Relaxed surfaces of Zr2TeC (R3m)

Miller indices refer to the conventional cell with roughly a = 3.6 Å, c = 19.1 Å. A slab's termination, or an adsorbate's site, needn't be the most stable one. Unless it was free, the lattice is the bulk crystal's, which may come from another functional.

A (0001) slab (2 C, 2 Te and 4 Zr atoms), relaxed in r2SCAN with the first 3 atoms held:
8
Lattice="3.5473 0 0 -1.7736 3.072 0 0 0 26.236" pbc="T T F"
Te 0 0 12.054
Zr 0 2.048 14.182
C 0 0 15.444
Zr 0 0 7.56
C 1.774 1.024 8.682
Zr 0 2.048 9.913
Zr 1.774 1.024 16.618
Te 0 2.048 18.771
